Relaxed structures: amorphous Ni67Ir22Ta11

A learned potential made each cell by melting and quenching, and DFT then relaxed it at 0 K.

A cell of the glass, with its volume free (Ir21Ni65Ta11), relaxed in r2SCAN:
97
Lattice="10.619 0 0 0 10.619 0 0 0 10.619" pbc="T T T"
Ni 2.39 8.661 0.021
Ni 3.156 6.272 0.093
Ir 0.598 6.821 0.172
Ni 5.596 0.53 0.313
Ni 6.139 2.753 0.26
Ni 7.938 0.517 0.386
Ir 3.037 0.669 0.449
Ta 3.556 3.181 0.405
Ni 9.72 4.826 0.58
Ni 7.206 8.581 0.899
Ni 9.247 2.381 1.159
Ni 4.499 9.21 1.341
Ni 7.538 4.333 1.405
Ni 6.448 6.399 1.647
Ni 0.604 0.787 1.718
Ni 0.62 3.411 1.738
Ir 0.074 8.924 1.702
Ta 8.949 6.999 1.823
Ni 5.23 4.082 2.145
Ni 2.013 7.36 2.118
Ir 2.714 4.822 2.166
Ni 7.123 2.054 2.332
Ni 2.456 9.827 2.303
Ni 6.494 10.233 2.272
Ta 8.918 0.161 2.557
Ni 0.321 5.683 2.632
Ta 4.358 6.968 2.573
Ta 4.654 1.222 2.682
Ni 2.322 2.081 2.665
Ta 9.099 4.054 3.25
Ni 10.259 1.94 3.515
Ir 6.889 7.942 3.635
Ni 6.661 5.396 3.782
Ni 4.862 9.444 3.817
Ni 9.184 8.828 3.93
Ni 0.672 10.085 3.875
Ni 0.487 7.555 4.09
Ir 1.228 3.914 4.159
Ni 2.712 8.432 4.161
Ir 5.867 2.991 4.262
Ni 4.226 4.799 4.283
Ni 8.907 6.385 4.311
Ni 2.952 0.237 4.351
Ni 2.309 6.076 4.382
Ni 7.155 10.382 4.449
Ni 8.062 1.97 4.643
Ni 3.404 2.614 4.707
Ir 4.762 7.116 5.131
Ni 1.205 1.524 5.152
Ni 5.09 0.845 5.299
Ni 7.95 4.202 5.44
Ir 9.554 0.248 5.551
Ni 10.052 3.075 5.725
Ni 7.164 6.614 5.935
Ni 7.957 8.807 5.946
Ni 5.744 4.748 6.2
Ni 10.075 8.036 6.241
Ir 3.682 9.371 6.241
Ir 1.847 7.452 6.284
Ni 1.134 9.877 6.315
Ta 10.152 5.582 6.372
Ni 6.463 2.409 6.555
Ta 1.862 3.656 6.614
Ni 2.983 1.146 6.696
Ni 3.558 5.614 6.668
Ni 7.31 0.26 6.774
Ni 4.233 3.069 6.967
Ta 5.841 8.457 7.287
Ni 8.605 2.438 7.389
Ni 5.157 0.254 7.595
Ir 0.429 1.392 7.552
Ir 7.998 5.017 7.716
Ni 8.175 7.537 8.007
Ta 9.303 9.984 8.044
Ir 1.536 5.71 8.221
Ni 5.662 6.162 8.193
Ni 10.51 3.695 8.461
Ir 3.424 7.61 8.458
Ir 0.66 8.216 8.523
Ir 5.942 3.676 8.608
Ta 2.32 10.327 8.562
Ni 2.352 2.536 8.737
Ni 6.968 1.43 8.924
Ni 3.651 4.58 8.891
Ni 9.824 5.951 9.009
Ni 4.476 1.71 9.163
Ir 7.03 9.575 9.265
Ni 9.372 1.595 9.475
Ni 4.447 9.694 9.565
Ni 8.204 3.62 9.769
Ir 7.637 6.209 10.138
Ir 0.257 10.322 10.137
Ni 9.204 8.316 10.153
Ir 5.315 7.508 10.283
Ni 0.873 2.091 10.394
Ni 1.459 4.446 10.354
Ni 5.362 5.074 10.573

A cell of the glass, with its volume free (Ir21Ni65Ta11), relaxed in r2SCAN:
97
Lattice="10.62 0 0 0 10.62 0 0 0 10.62" pbc="T T T"
Ir 0.658 10.348 0.211
Ni 6.667 4.405 0.309
Ta 7.93 6.737 0.298
Ir 4.035 1.823 0.408
Ni 8.63 3.099 0.416
Ni 4.311 4.423 0.56
Ir 2.951 6.794 0.734
Ni 1.501 2.029 0.809
Ni 1.953 4.497 0.787
Ni 10.321 5.8 0.766
Ni 5.683 10.425 0.941
Ni 6.433 2.158 1.069
Ni 9.068 9.691 1.114
Ta 3.11 10.087 1.261
Ni 0.973 8.104 1.408
Ni 4.909 7.925 1.602
Ni 9.818 1.324 1.694
Ir 10.486 3.749 2.087
Ni 8.341 5.123 2.054
Ni 6.113 5.936 2.134
Ni 9.388 7.556 2.129
Ni 7.094 8.708 2.06
Ni 3.162 3.179 2.298
Ni 5.559 3.696 2.647
Ni 4.808 1.308 2.698
Ni 3.799 5.533 2.732
Ir 1.342 5.915 2.688
Ta 7.225 0.485 2.939
Ta 0.515 10.163 2.907
Ir 8.167 2.879 3.008
Ni 2.818 8.195 2.971
Ni 5.027 9.538 3.145
Ir 1.232 2.102 3.506
Ni 7.613 7.099 3.646
Ni 9.664 5.774 3.842
Ni 0.429 7.778 3.889
Ir 8.927 9.33 3.938
Ir 2.863 10.618 3.916
Ni 5.169 7.159 3.99
Ni 9.493 1.184 4.329
Ni 2.156 4.4 4.43
Ta 7.239 4.859 4.501
Ir 3.701 2.426 4.623
Ni 6.197 2.531 4.627
Ni 2.779 6.679 4.768
Ni 5.233 0.419 4.878
Ta 10.227 3.632 4.938
Ir 4.678 4.93 5.025
Ni 6.584 8.821 4.971
Ni 3.969 8.867 5.2
Ni 7.527 0.361 5.537
Ni 0.919 0.567 5.494
Ni 0.536 6.082 5.667
Ta 9.025 7.515 5.765
Ta 1.516 8.779 5.788
Ni 8.198 2.652 5.965
Ni 1.754 2.774 6.119
Ni 6.784 6.622 6.389
Ni 9.628 10.001 6.4
Ni 4.45 7.006 6.517
Ta 3.269 0.78 6.726
Ni 8.765 5.143 6.676
Ni 5.449 9.842 6.809
Ni 5.804 1.668 6.906
Ni 3.947 3.445 6.853
Ir 6.377 4.062 6.866
Ni 10.218 1.807 7.007
Ta 2.552 5.475 7.007
Ni 7.564 9.253 7.285
Ir 0.368 4.213 7.481
Ir 0.113 7.771 7.739
Ir 3.371 8.976 7.702
Ir 8.011 0.99 7.967
Ir 1.006 10.312 7.953
Ni 8.263 7.401 8.348
Ni 5.742 7.904 8.272
Ni 1.594 2.059 8.486
Ni 8.692 3.35 8.469
Ni 4.139 2.198 8.69
Ni 7.15 5.361 8.737
Ni 4.887 4.615 8.79
Ni 3.563 6.754 8.849
Ni 9.316 9.762 9.004
Ta 5.586 0.207 9.055
Ni 9.492 5.61 9.103
Ni 6.517 2.646 9.241
Ni 2.655 4.037 9.168
Ni 2.918 0.233 9.448
Ir 1.261 6.102 9.394
Ni 10.013 1.433 9.508
Ni 1.939 8.511 9.704
Ir 0.176 3.676 10
Ni 4.387 8.823 10.106
Ir 7.166 9.012 10.059
Ni 10.104 7.907 10.2
Ir 5.462 6.463 10.319
Ni 7.897 0.771 10.488

A cell of the glass, with its volume free (Ir23Ni69Ta11), relaxed in r2SCAN:
103
Lattice="10.8108 0 0 0 10.8108 0 0 0 10.8108" pbc="T T T"
Ni 10.123 1.629 0.013
Ir 6.055 5.707 0.207
Ir 1.841 5.88 0.194
Ni 4.068 7.376 0.206
Ta 0.251 10.026 0.246
Ni 6.583 8.219 0.323
Ni 5.232 0.965 0.39
Ir 3.567 3.026 0.407
Ir 2.841 10.566 0.378
Ta 8.225 4.256 0.603
Ta 7.688 10.537 0.567
Ir 10.796 7.538 1.127
Ni 1.523 1.613 1.151
Ir 6.035 3.007 1.48
Ni 2.181 8.424 1.489
Ni 10.519 5.191 1.578
Ni 8.263 6.796 1.562
Ni 8.305 1.94 1.748
Ir 3.949 5.272 1.822
Ta 4.756 9.527 1.82
Ni 10.457 2.988 1.867
Ni 9.317 9.182 2.041
Ni 1.899 3.88 2.1
Ni 10.454 0.581 2.227
Ni 5.529 7.224 2.283
Ni 3.732 1.586 2.483
Ni 6.43 5.102 2.636
Ni 1.7 6.269 2.629
Ir 6.213 0.705 2.667
Ni 7.112 8.988 2.69
Ta 2.032 10.595 2.989
Ir 8.751 4.751 3.306
Ni 8.506 0.21 3.363
Ni 9.975 6.88 3.351
Ni 0.495 8.863 3.406
Ir 3.307 7.876 3.499
Ni 1.27 2.075 3.561
Ni 4.762 3.559 3.558
Ni 7.257 2.837 3.744
Ni 9.68 2.431 3.944
Ni 0.303 4.497 3.892
Ni 4.709 5.958 4.201
Ta 7.492 6.924 4.221
Ni 2.616 4.591 4.345
Ir 4.203 10.573 4.352
Ni 9.012 8.957 4.474
Ni 10.542 0.305 4.643
Ni 5.457 8.332 4.636
Ni 6.811 10.207 4.697
Ni 1.152 6.971 4.779
Ni 5.624 1.718 5.003
Ir 3.222 2.251 5.048
Ni 6.74 4.746 5.086
Ni 8.257 1.397 5.406
Ni 1.894 0.168 5.575
Ni 9.678 6.869 5.711
Ni 0.486 2.633 5.764
Ni 0.227 9.137 5.841
Ta 9.028 3.986 5.898
Ta 2.862 8.724 5.864
Ni 4.654 4.195 5.961
Ni 3.001 6.095 6.129
Ni 0.605 5.034 6.164
Ni 7.363 8.423 6.319
Ir 5.422 6.617 6.454
Ni 9.002 10.259 6.563
Ni 6.823 0.146 6.81
Ni 4.38 0.686 6.785
Ni 2.456 3.858 6.778
Ir 6.732 2.795 6.852
Ni 7.768 6.082 6.99
Ni 0.102 0.667 7.131
Ir 0.986 7.297 7.231
Ir 5.155 9.13 7.208
Ni 2.261 1.622 7.357
Ni 8.774 1.711 7.678
Ni 9.921 5.652 7.821
Ni 4.499 2.943 7.903
Ir 9.299 8.18 7.867
Ni 6.025 4.903 8.098
Ir 3.418 7.376 8.205
Ir 2.823 10.114 8.218
Ta 0.044 3.1 8.286
Ni 0.517 9.485 8.413
Ni 1.527 5.339 8.575
Ir 8.33 3.965 8.697
Ta 6.15 0.934 8.846
Ni 7.231 9.262 8.887
Ni 2.479 3.184 9.045
Ni 5.797 7.245 8.968
Ir 9.265 10.689 9.19
Ni 1.14 1.002 9.407
Ni 3.724 1.252 9.378
Ta 3.984 5.13 9.528
Ni 0.034 7.25 9.538
Ir 8.102 6.423 9.55
Ir 4.889 9.62 9.835
Ni 5.882 3.257 9.874
Ni 2.089 8.375 9.981
Ni 7.931 1.957 10.146
Ni 10.25 5.05 10.055
Ni 8.972 8.5 10.523
Ni 0.958 3.491 10.698

A cell of the glass, with its volume free (Ir21Ni65Ta11), relaxed in r2SCAN:
97
Lattice="10.6024 0 0 0 10.6024 0 0 0 10.6024" pbc="T T T"
Ni 3.921 2.177 0.074
Ta 4.605 10.037 0.078
Ni 0.498 10.539 0.213
Ta 1.486 2.623 0.324
Ta 5.526 5.691 0.277
Ni 1.503 6.327 0.348
Ir 8.133 6.704 0.573
Ta 10.106 8.408 0.732
Ni 7.866 4.277 0.863
Ni 2.207 8.632 0.877
Ni 2.485 0.437 1.237
Ni 5.958 3.108 1.355
Ni 6.619 10.184 1.637
Ir 8.11 1.715 1.688
Ni 10.223 6.102 1.729
Ni 3.426 6.172 1.729
Ni 3.76 3.817 1.776
Ni 4.851 8.073 1.752
Ni 1.47 4.543 1.944
Ir 4.704 1.051 2.148
Ni 0.148 1.337 2.246
Ni 8.912 10.018 2.302
Ir 9.741 3.692 2.384
Ni 7.197 7.976 2.369
Ni 0.776 9.648 2.617
Ir 5.639 5.367 2.826
Ni 2.533 2.168 2.871
Ni 3.148 9.419 2.914
Ta 1.6 7.289 2.969
Ir 8.225 5.841 3.226
Ni 7.365 3.507 3.338
Ni 9.684 7.925 3.3
Ir 6.724 0.968 3.835
Ni 2.823 4.83 3.859
Ni 0.17 5.406 3.893
Ni 3.998 7.013 3.949
Ir 5.428 9.32 3.857
Ta 4.914 3.062 3.968
Ni 0.823 3.12 4.057
Ni 3.781 0.681 4.384
Ta 9.224 1.94 4.383
Ni 7.818 9.11 4.403
Ni 9.806 10.231 4.383
Ni 1.378 0.612 4.496
Ni 6.459 7.124 4.479
Ni 0.734 8.686 5.108
Ni 2.799 2.721 5.312
Ni 8.608 4.454 5.269
Ni 5.807 4.913 5.396
Ni 1.908 6.686 5.363
Ni 9.545 6.66 5.399
Ta 3.32 8.964 5.411
Ni 6.957 2.621 5.586
Ni 5.414 0.438 6.196
Ir 8.007 0.356 6.155
Ta 0.74 4.586 6.163
Ni 0.722 2.121 6.339
Ir 3.379 4.925 6.29
Ni 4.827 7.008 6.274
Ni 9.07 8.71 6.444
Ni 6.442 8.85 6.387
Ni 10.481 10.585 6.592
Ir 2.837 0.676 6.704
Ni 4.874 2.919 6.707
Ir 7.376 6.535 6.668
Ni 9.039 2.685 6.854
Ni 0.301 7.232 7.24
Ni 6.975 4.147 7.315
Ni 1.651 9.191 7.332
Ni 2.896 7.011 7.615
Ir 9.349 5.156 7.7
Ir 4.256 9.209 7.825
Ni 6.794 1.747 7.863
Ta 2.785 3.083 8.109
Ni 4.876 5.319 8.157
Ni 9.023 0.867 8.41
Ni 0.204 3.288 8.421
Ni 5.843 7.459 8.453
Ir 0.958 1.043 8.633
Ir 4.578 1.105 8.593
Ni 1.336 5.399 8.561
Ni 6.618 10.005 8.622
Ta 8.243 8.024 8.678
Ni 10.293 9.333 8.772
Ni 7.242 5.579 9.174
Ir 8.17 3.21 9.252
Ni 1.487 7.935 9.308
Ni 5.627 3.431 9.388
Ni 10.131 6.689 9.534
Ni 2.531 10.081 9.453
Ir 3.861 7.497 9.965
Ir 3.195 4.67 10.099
Ni 6.453 1.31 10.374
Ir 8.434 10.198 10.438
Ni 9.765 1.857 10.488
Ir 10.198 4.434 10.468
Ni 6.47 8.412 10.526

A cell of the glass, with its volume free (Ir23Ni69Ta11), relaxed in r2SCAN:
103
Lattice="10.8243 0 0 0 10.8243 0 0 0 10.8243" pbc="T T T"
Ni 1.268 8.541 0.129
Ta 8.698 6.057 0.249
Ni 6.205 1.419 0.322
Ir 8.985 1.563 0.333
Ir 3.665 2.057 0.328
Ni 2.111 0.127 0.437
Ni 10.697 10.475 0.607
Ni 4.471 6.092 0.842
Ni 9.938 8.203 0.996
Ni 5.474 3.741 1.057
Ni 7.52 8.159 1.075
Ni 4.264 10.677 1.193
Ni 0.614 1.983 1.348
Ir 7.979 3.844 1.286
Ni 2.202 5.371 1.268
Ir 5.175 8.304 1.627
Ir 10.624 4.466 1.768
Ni 6.37 10.414 1.942
Ir 8.738 10.223 2.046
Ni 6.573 6.066 2.112
Ni 2.511 3.263 2.157
Ni 0.628 6.941 2.357
Ir 1.545 9.431 2.429
Ni 7.408 1.615 2.548
Ir 3.026 7.283 2.558
Ni 2.513 0.937 2.761
Ta 4.877 1.934 2.775
Ni 9.55 2.408 2.844
Ir 8.991 6.67 2.829
Ir 4.241 4.882 2.915
Ni 10.801 0.483 3.039
Ni 6.65 3.983 3.415
Ni 7.187 8.638 3.406
Ta 4.093 9.664 3.535
Ni 1.388 4.933 3.654
Ta 10.162 8.839 3.769
Ni 0.955 2.583 3.879
Ni 5.055 7.222 3.992
Ir 6.258 0.25 4.338
Ta 9.485 4.42 4.255
Ni 8.806 0.183 4.367
Ni 3.243 3.288 4.519
Ir 7.259 6.426 4.645
Ni 1.788 8.249 4.611
Ni 2.996 6.16 4.788
Ni 0.008 6.616 4.78
Ni 7.972 2.351 4.851
Ta 1.429 0.124 5.001
Ni 3.787 0.956 4.974
Ni 5.646 2.577 5.088
Ir 5.169 5.022 5.292
Ni 8.33 8.582 5.516
Ni 5.993 8.851 5.526
Ir 10.204 1.913 5.718
Ni 7.368 4.331 5.934
Ni 3.672 8.994 5.89
Ir 0.469 4.487 6.121
Ni 10.021 10.176 6.241
Ni 1.895 2.386 6.268
Ni 9.021 5.961 6.301
Ni 7.784 0.289 6.446
Ni 5.412 0.391 6.673
Ni 1.707 6.764 6.679
Ir 3.099 4.624 6.755
Ni 4.361 6.86 6.847
Ni 1.403 9.225 6.84
Ni 4.247 2.52 6.941
Ir 10.229 7.886 6.957
Ni 3.114 0.109 7.131
Ni 6.825 6.997 7.066
Ni 6.851 2.431 7.237
Ni 9.041 3.657 7.422
Ni 0.756 0.697 7.488
Ir 5.607 9.106 7.923
Ni 8.243 9.199 7.853
Ir 5.656 4.72 7.975
Ni 0.433 3.094 8.163
Ni 10.366 5.624 8.234
Ni 3.206 8.46 8.233
Ta 9.251 1.32 8.277
Ni 1.783 5.211 8.638
Ni 8.03 5.513 8.58
Ta 2.573 1.897 8.746
Ir 6.811 0.455 8.821
Ni 1.045 7.687 8.766
Ni 10.46 9.841 8.782
Ni 5.123 2.341 9.09
Ni 1.909 10.174 9.137
Ir 4.917 7.046 9.284
Ni 4.256 0.089 9.412
Ni 9.589 7.706 9.356
Ni 7.239 7.641 9.477
Ta 7.341 3.277 9.651
Ni 0.372 1.309 9.854
Ta 3.903 4.492 9.865
Ni 9.785 3.837 10.006
Ni 2.721 6.779 10.164
Ta 8.439 9.899 10.293
Ni 6.403 5.475 10.435
Ir 1.472 3.567 10.501
Ni 5.959 9.497 10.469
Ir 0.371 6.119 10.603
Ni 3.575 8.887 10.603
